FrCs4HBr4 (I4/m)

This crystal was derived from Fr5HF4 (I4/m; itself a constructed crystal) by replacing F by Br, then replacing 80% of the Fr by Cs in an ordered pattern.

The geometry is from r2SCAN (our DFT code, 500 eV cutoff) under symmetry constraints. Single-point runs followed with the hybrid HSE06 (VASP) and AM05 (VASP). Values from PBEsol (our DFT code) follow a separate relaxation.

Computing times, on virtual CPUs of a shared AMD EPYC server
Method | k-points | One run
r2SCAN (our DFT code) | 4×4×4 | 64 s on 1 CPU
PBEsol (our DFT code) | 4×4×4 | 37 s on 1 CPU
AM05 (VASP) | 4×4×4 | not given
HSE06 (VASP) | 2×2×2 | not given
One run is the wall time to compute the 10-atom cell from scratch, at fixed geometry with those k-points, plus any analysis of its bands, orbitals and charges, which differs between methods.

The formation energy's elemental references include the Br2 molecule.

Band gap (eV): r2SCAN gives 3.32, HSE06 gives 3.84, PBEsol gives 2.88, AM05 gives 2.92
Formation energy (eV/atom): r2SCAN gives −1.715, PBEsol gives −1.531
Volume per atom (Å³): r2SCAN gives 46.88, PBEsol gives 44.53
Bulk modulus (GPa): PBEsol gives 11
Harmonic-mean electron mass (m_e): r2SCAN gives 0.624, PBEsol gives 0.607, AM05 gives 0.628
Long-wavelength refractive index: r2SCAN gives 1.59, PBEsol gives 1.66
Shear modulus (GPa): PBEsol gives 6
Debye temperature from elasticity (K): PBEsol gives 112

In r2SCAN the gap is indirect; the valence edge is mainly H s.

At 0 K, r2SCAN finds a vibration that is very soft or unstable.

data_FrCs4HBr4
_symmetry_space_group_name_H-M 'I4/m'
_symmetry_Int_Tables_number 87
_cell_length_a 11.39
_cell_length_b 11.39
_cell_length_c 7.228
_cell_angle_alpha 90
_cell_angle_beta 90
_cell_angle_gamma 90
loop_
_atom_site_label
_atom_site_fract_x
_atom_site_fract_y
_atom_site_fract_z
H1 0 0 0.5
Br1 0.3047 0.0951 0
Fr1 0 0 0
Cs1 0.2176 0.4053 0

Fr has 4 Br at 3.64 and 2 H at 3.61 Å; Cs has 5 Br at 3.59 to 3.74 and 1 H at 3.39 Å.